Relaxed structures: BiTeBr on SiH

In the stack, the two sheets are strained by up to about 3% to share a cell.

The stack (Bi7Br7H18Si18Te7), relaxed in r2SCAN+rVV10:
57
Lattice="11.4476 0 0 -5.7238 9.9139 0 0 0 24.0149" pbc="T T F"
H 0 -0.001 6.993
H 3.815 0.001 6.992
H 7.631 0 6.992
H 1.909 3.304 6.991
H 5.724 3.305 6.993
H 9.539 3.303 6.991
H -3.817 6.61 6.992
H -0.001 6.61 6.989
H 3.818 6.61 6.991
Si 0 0 8.485
Si 3.815 0.001 8.485
Si 7.631 0 8.485
Si -1.907 3.303 8.483
Si 1.909 3.305 8.483
Si 5.724 3.305 8.486
Si -3.816 6.609 8.484
Si -0.001 6.609 8.481
Si 3.817 6.61 8.484
Si 0.002 2.204 9.226
Si 3.816 2.204 9.229
Si 7.632 2.203 9.23
Si -1.907 5.506 9.221
Si 1.908 5.51 9.219
Si 5.724 5.508 9.23
Si -3.816 8.812 9.23
Si -0.002 8.811 9.224
Si 3.815 8.813 9.229
H 0.005 2.204 10.718
H 3.817 2.205 10.722
H 7.633 2.202 10.723
H -1.906 5.502 10.711
H 1.908 5.513 10.708
H 5.724 5.508 10.722
H -3.817 8.81 10.722
H -0.006 8.811 10.716
H 3.814 8.814 10.721
Br 2.762 0.643 13.448
Br 6.032 3.474 13.447
Br 5.22 7.722 13.448
Br 10.115 2.057 13.453
Br 1.945 4.883 13.467
Br -2.145 6.316 13.464
Br 1.137 9.142 13.456
Bi 0.31 0.169 15.26
Bi 7.669 1.586 15.26
Bi 3.581 3.002 15.261
Bi -0.508 4.417 15.265
Bi 6.85 5.835 15.261
Bi 2.764 7.253 15.263
Bi -1.326 8.669 15.262
Te 5.216 1.114 16.994
Te 1.127 2.53 16.994
Te 8.486 3.947 16.994
Te 4.398 5.363 16.994
Te 0.311 6.779 16.993
Te -3.778 8.196 16.993
Te 3.581 9.612 16.993
